Relaxed surfaces of YNi6Ge4 (R-3m)

Miller indices refer to the conventional cell with roughly a = 5.1 Å, c = 20.1 Å. A slab's termination, or an adsorbate's site, needn't be the most stable one. Unless it was free, the lattice is the bulk crystal's, which may come from another functional.

A (10-14) slab (16 Ge, 24 Ni and 4 Y atoms), relaxed in r2SCAN:
44
Lattice="5.089 0 0 0 8.7695 0 0 0 28.7357" pbc="T T F"
Ge 2.544 7.605 8.073
Ni 2.544 1.101 8.401
Ge 0 4.185 8.68
Y 0 0.132 8.956
Ni 1.189 6.156 9.224
Ni 3.9 6.156 9.224
Ni 1.283 2.658 9.908
Ni 3.806 2.658 9.908
Ge 2.544 4.694 10.395
Ge 2.544 0.689 10.624
Ni 2.544 7.068 11.12
Ni 0 4.472 11.303
Ge 0 6.883 11.271
Ge 0 1.775 11.646
Ni 1.285 8.678 12.491
Ni 3.804 8.678 12.491
Y 2.544 3.019 12.623
Ni 1.286 5.901 13.111
Ni 3.803 5.901 13.111
Ge 0 3.984 13.762
Ni 0 1.552 14.009
Ge 0 7.894 14.307
Ge 2.544 0.966 14.429
Ni 2.544 7.308 14.727
Ge 2.544 4.875 14.974
Ni 1.259 2.959 15.625
Ni 3.83 2.959 15.625
Y 0 5.84 16.113
Ni 1.26 0.181 16.245
Ni 3.829 0.181 16.245
Ge 2.544 7.084 17.09
Ni 2.544 4.387 17.432
Ge 2.544 1.976 17.464
Ni 0 1.792 17.615
Ge 0 8.171 18.112
Ge 0 4.166 18.341
Ni 1.261 6.201 18.828
Ni 3.828 6.201 18.828
Ni 1.356 2.703 19.512
Ni 3.733 2.703 19.512
Y 2.544 8.727 19.779
Ge 2.544 4.675 20.056
Ni 0 7.759 20.334
Ge 0 1.254 20.662

A (01-12) slab (24 Ge, 36 Ni and 6 Y atoms), relaxed in r2SCAN:
66
Lattice="7.1419 0 0 0 10.178 0 0 0 27.3509" pbc="T T F"
Y 6.887 10.169 7.8
Ni 1.837 2.599 8.543
Ni 1.837 7.603 8.547
Ge 2.509 10.163 8.578
Ge 6.572 2.736 8.655
Ge 6.57 7.43 8.675
Ge 2.282 5.083 8.76
Ni 4.487 1.311 9.041
Ni 4.48 8.838 9.039
Ni 4.28 3.725 9.112
Ni 4.291 6.436 9.093
Ge 6.015 5.078 9.907
Ni 0.726 1.216 10.341
Ni 0.709 8.908 10.407
Ge 5.791 10.155 10.432
Ni 0.858 6.315 10.548
Ge 2.767 2.43 10.638
Ni 0.871 3.819 10.58
Ge 2.757 7.705 10.645
Ni 3.242 10.143 10.915
Ni 3.291 5.118 10.964
Y 5.382 2.658 11.545
Y 5.329 7.484 11.589
Ni 0.07 0.036 12.429
Ni 6.983 5.072 12.37
Ge 0.645 7.691 12.753
Ge 4.755 0.008 12.921
Ni 2.698 1.268 12.945
Ge 0.644 2.497 12.87
Ni 2.601 3.824 12.889
Ge 4.681 5.052 13.029
Ni 2.64 6.359 12.951
Ni 2.691 8.933 13.011
Ge 4.164 2.582 14.321
Ni 6.154 8.878 14.34
Ni 6.204 1.275 14.4
Ni 6.147 6.366 14.406
Ge 4.089 7.626 14.43
Ni 6.243 3.81 14.462
Ge 1.059 5.136 14.481
Ge 1.058 10.12 14.598
Ni 1.632 7.597 14.922
Ni 1.862 2.562 14.981
Y 3.515 0.15 15.762
Y 3.462 4.976 15.806
Ni 5.553 2.516 16.387
Ni 5.603 7.668 16.436
Ge 6.078 5.204 16.713
Ge 6.087 10.107 16.706
Ni 0.845 1.318 16.803
Ni 0.832 3.815 16.771
Ge 3.054 7.657 16.919
Ni 0.994 8.904 16.944
Ni 0.977 6.418 17.01
Ge 2.83 2.556 17.444
Ni 4.565 3.908 18.239
Ni 4.554 1.197 18.258
Ni 4.358 6.322 18.31
Ni 4.365 8.973 18.311
Ge 6.562 2.55 18.591
Ge 2.274 0.203 18.676
Ge 2.273 4.898 18.696
Ni 7.008 0.03 18.804
Ni 7.008 5.035 18.808
Ge 6.336 7.648 18.773
Y 1.957 7.642 19.551

A (10-17) slab (20 Ge, 30 Ni and 5 Y atoms), relaxed in r2SCAN:
55
Lattice="5.089 0 0 -2.5445 12.1706 0 0 0 26.2394" pbc="T T F"
Ge 0.001 2.921 7.648
Ge -0.003 9.432 7.573
Y 2.545 4.397 7.997
Ni -1.277 7.545 8.215
Ni 1.276 7.548 8.214
Ni 0 11.57 8.426
Ge 2.544 11.821 8.422
Ni 1.354 1.6 9.024
Ni 3.735 1.6 9.023
Ge 0.001 5.752 8.962
Ni 2.545 9.538 9.132
Ni 0.001 3.675 10.044
Ge 2.544 6.962 10.02
Y -0.001 8.604 10.478
Ni -1.277 11.376 10.499
Ni 1.276 11.376 10.498
Ge 2.546 3.357 10.616
Ge -0.001 1.508 10.909
Ni 1.234 5.445 11.302
Ni 3.855 5.445 11.3
Ni 2.544 1.097 11.432
Ge 2.544 9.656 11.544
Ni 2.544 7.402 12.366
Ge 0 10.873 12.446
Ni 1.247 3 12.62
Ni 3.841 2.999 12.622
Ge -0.001 7.014 12.92
Y 0 0 13.12
Ge 2.545 5.157 13.32
Ni -1.297 9.172 13.617
Ni 1.298 9.171 13.619
Ge 2.544 1.298 13.793
Ni 0 4.768 13.873
Ge 0.001 2.515 14.695
Ni 0 11.073 14.808
Ni -1.311 6.726 14.939
Ni 1.31 6.726 14.937
Ge 2.545 10.663 15.33
Ge -0.001 8.814 15.624
Ni 1.268 0.794 15.741
Ni 3.821 0.795 15.74
Y 2.545 3.566 15.761
Ge 0.001 5.208 16.22
Ni 2.543 8.495 16.196
Ni 0 2.633 17.108
Ni -1.191 10.57 17.216
Ni 1.191 10.571 17.215
Ge 2.544 6.419 17.277
Ge 0 0.349 17.818
Ni 2.545 0.601 17.813
Ni 1.269 4.623 18.025
Ni 3.822 4.625 18.025
Y -0.001 7.773 18.242
Ge 2.544 9.249 18.591
Ge 2.548 2.738 18.666

A (10-11) slab (24 Ge, 36 Ni and 6 Y atoms, net moment 2.9 μB), relaxed in r2SCAN:
66
Lattice="7.1419 0 0 -3.5157 9.5101 0 0 0 28.1972" pbc="T T F"
Y -3.446 9.472 7.853
Ge 4.539 0.902 8.423
Ni 5.844 2.969 8.493
Ge -0.625 5.885 8.55
Ni 0.357 8.075 8.675
Ge 1.139 2.481 8.811
Ge 2.837 6.878 8.77
Ni 2.397 0.446 9.378
Ni -2.032 7.605 9.381
Ni 3.544 2.706 9.52
Ni 4.562 5.063 9.485
Ge 2.307 4.577 10.139
Ni -0.065 4.118 10.213
Ni 1.955 8.777 10.316
Ni 6.341 1.764 10.437
Ni 0.992 6.513 10.38
Ge -2.966 9.345 10.705
Ge 4.248 1.047 11.299
Ni -0.755 8.408 11.401
Ni 4.518 3.752 11.541
Ge -1.003 5.857 11.484
Y 3.585 6.702 11.814
Y 1.834 2.163 11.884
Ni 1.03 4.952 12.358
Ni 6.168 0.43 12.567
Ge -0.661 2.971 12.611
Ge 1.193 7.769 12.609
Ge -2.288 9.038 13.306
Ge 3.096 4.303 13.423
Ni 3.53 0.092 13.561
Ni 4.457 2.382 13.697
Ni -0.845 7.143 13.698
Ni -1.674 4.766 13.76
Ni 1.784 6.084 14.437
Ni 0.955 3.707 14.499
Ni 2.795 8.468 14.5
Ni 0.096 1.249 14.636
Ge 4.156 6.548 14.775
Ge 2.399 1.812 14.892
Ni 4.6 0.91 15.63
Ge -1.083 3.081 15.589
Ge 0.771 7.88 15.587
Ni -0.919 5.898 15.839
Y -1.723 8.688 16.313
Y 3.668 4.149 16.383
Ge 1.113 4.993 16.713
Ni 2.735 7.098 16.656
Ni 0.865 2.442 16.796
Ge 6.52 0.294 16.898
Ge 3.077 1.506 17.492
Ni -0.882 4.337 17.817
Ni 0.912 9.086 17.76
Ni 5.297 2.074 17.881
Ni 0.176 6.732 17.985
Ge -2.196 6.274 18.058
Ni 2.69 5.788 18.712
Ni 3.709 8.144 18.677
Ni 1.229 0.894 18.819
Ni 2.143 3.246 18.816
Ge 4.415 3.972 19.428
Ge -1.029 8.37 19.386
Ni -0.247 2.776 19.522
Ge 0.736 4.966 19.647
Ni 1.409 7.881 19.704
Ge 6.23 0.438 19.774
Y 3.556 1.378 20.345

A (11-23) slab (20 Ge, 30 Ni and 5 Y atoms), relaxed in r2SCAN:
55
Lattice="7.1419 0 0 1.8131 8.6259 0 0 0 26.7471" pbc="T T F"
Ge 2.862 5.345 7.858
Ge 0.764 0.04 8.135
Ni 2.934 0.949 8.137
Y 5.652 4.908 8.458
Ge 6.334 7.83 8.5
Ge 5.129 2.072 8.573
Ni 0.582 2.235 8.711
Ni 8.438 6.738 8.79
Ni 2.999 3.215 9.006
Ni 4.086 7.193 8.988
Ge 0.958 4.368 9.638
Ni 6.257 0.404 9.706
Ni 2.959 5.412 10.342
Y 2.946 0.891 10.704
Ni 7.018 7.112 10.769
Ni 6.663 2.555 10.861
Ge 4.383 3.558 10.908
Ge 4.837 6.56 11.112
Ni 2.583 7.644 11.38
Ni 1.999 3.402 11.54
Ni 6.235 4.771 11.759
Ge 5.887 0.45 11.996
Ge 8.244 5.81 12.286
Ni 0.849 1.372 12.769
Ni 5.392 2.711 12.97
Ni 6.274 6.884 13.151
Ge 4.032 8.162 13.312
Ge 2.999 2.369 13.435
Y 3.516 5.266 13.374
Ni 7.899 3.648 13.596
Ni 8.782 7.82 13.777
Ni 4.369 0.534 13.978
Ge 5.93 4.722 14.461
Ge 6.473 1.456 14.751
Ni 7.938 5.761 14.988
Ni 5.032 7.129 15.207
Ni 4.449 2.887 15.367
Ge 2.194 3.971 15.635
Ge 2.649 6.973 15.839
Ni 7.51 7.976 15.886
Y 2.272 1.015 16.043
Ni 7.155 3.42 15.978
Ni 4.072 5.119 16.405
Ni 6.104 1.502 17.041
Ge 6.073 6.163 17.109
Ni 4.033 7.316 17.741
Ni 2.945 3.339 17.759
Ni 5.736 3.793 17.957
Ni 6.45 8.296 18.036
Ge 0.698 2.701 18.247
Ge 1.903 8.459 18.174
Y 1.38 5.624 18.289
Ni 2.284 0.957 18.61
Ge 4.454 1.866 18.612
Ge 4.169 5.187 18.889

A (02-21) slab (20 Ge, 30 Ni and 5 Y atoms), relaxed in r2SCAN:
55
Lattice="5.089 0 0 -2.5445 13.1017 0 0 0 25.5105" pbc="T T F"
Ge -0.001 12.448 7.517
Ge 2.544 3.115 8.217
Y 2.544 5.903 8.208
Ni 1.288 1.198 8.548
Ni 0 3.368 8.518
Ni 3.8 1.198 8.55
Ni 0.001 8.222 8.59
Ge 2.543 8.665 8.561
Ni -1.18 10.563 8.585
Ni 1.178 10.564 8.585
Ge 2.544 12.392 8.863
Ge -0.001 5.887 9.458
Ni 1.262 4.044 10.432
Ni 3.826 4.045 10.431
Ni 0.002 1.43 10.609
Ni -1.306 7.586 10.613
Ni 1.302 7.586 10.617
Ge -0.002 9.584 10.566
Y 0 12.406 10.553
Ni 2.543 9.918 10.683
Ge 2.545 2.074 10.838
Ge 2.544 5.764 11.367
Ge 2.545 12.367 11.866
Ge -0.002 3.079 12.356
Ni 2.543 3.652 12.714
Ni -1.274 10.527 12.703
Ni 1.276 10.528 12.706
Ni 1.274 1.092 12.807
Ni 3.813 1.091 12.805
Y 0 5.81 12.755
Ni 2.546 7.967 12.797
Ge 0.002 8.54 13.155
Ge -0.001 12.354 13.644
Ge 2.545 5.856 14.144
Ge 2.544 9.545 14.672
Ni 2.546 1.701 14.827
Ge 0.002 2.035 14.944
Ni 1.306 4.034 14.897
Ni 3.787 4.033 14.894
Ni -0.002 10.19 14.901
Y 2.544 12.315 14.958
Ni -1.262 7.575 15.079
Ni 1.263 7.575 15.08
Ge 0.001 5.732 16.052
Ge 0 12.329 16.647
Ni 1.18 1.056 16.926
Ni 3.91 1.056 16.926
Ge 2.546 2.955 16.949
Ni -0.001 3.397 16.92
Ni 0 8.251 16.992
Ni -1.288 10.421 16.963
Ni 1.289 10.421 16.96
Y 2.545 5.716 17.303
Ge 2.545 8.504 17.293
Ge 2.545 12.273 17.994

A (11-26) slab (24 Ge, 36 Ni and 6 Y atoms), relaxed in r2SCAN:
66
Lattice="8.7695 0 0 -2.9532 8.305 0 0 0 27.7266" pbc="T T F"
Ni 5.924 5.309 8.078
Y -0.21 1.381 8.648
Ge -0.717 4.343 8.593
Ge -1.498 7.11 8.571
Ge 3.866 4.025 8.656
Ge 1.552 7.016 8.697
Ni 6.018 2.973 8.871
Ni 3.806 6.382 8.935
Ni 2.976 0.496 9.15
Ni 1.66 4.619 9.306
Ni 5.676 0.521 9.761
Ge 1.899 2.331 10.396
Ni -0.098 6.095 10.373
Ni 4.293 2.36 10.617
Y 5.785 5.139 10.649
Ge 4.638 7.82 10.654
Ni -1.752 8.093 10.787
Ge 6.832 2.315 10.887
Ni 2.45 6.556 10.938
Ni -0.046 3.747 10.979
Ge 0.584 8.141 11.313
Ni 2.788 4.156 11.686
Ni -0.082 1.419 12.122
Ge -1.061 5.735 12.62
Ni 2.794 1.748 12.666
Ge 4.728 3.258 12.796
Ge 3.819 6.01 12.807
Ni 5.808 7.383 12.823
Y 5.718 0.453 12.854
Ni 1.28 5.762 12.864
Ni 7.162 3.287 13.075
Ge 0.794 3.328 13.174
Ni -0.194 7.761 13.695
Ni 5.741 5.125 14.032
Ge 7.706 1.254 14.553
Ni 1.338 1.295 14.652
Ge 3.771 1.324 14.93
Y 2.782 4.129 14.873
Ni -0.262 5.504 14.904
Ge 1.728 6.877 14.919
Ni 4.267 7.125 14.862
Ni 5.706 2.833 15.06
Ge -2.162 7.151 15.106
Ni -0.188 3.162 15.605
Ni 5.712 0.426 16.041
Ge 4.963 4.746 16.414
Ni -0.224 0.835 16.748
Ge 1.668 2.267 16.839
Ni 3.096 6.33 16.789
Ni -1.471 4.793 16.94
Ni 4.206 2.221 17.11
Ge 0.909 5.066 17.073
Y -0.238 7.747 17.078
Ge 6.601 2.25 17.331
Ni 5.644 6.792 17.354
Ni 2.823 4.061 17.965
Ni 3.887 8.268 18.421
Ni 5.524 4.086 18.577
Ni 1.741 6.504 18.791
Ni 2.482 1.608 18.856
Ge 3.995 5.871 19.029
Ge 0.448 0.238 19.133
Ge 4.634 0.557 19.071
Y -0.06 3.201 19.078
Ge -1.725 5.777 19.155
Ni -0.378 7.577 19.649
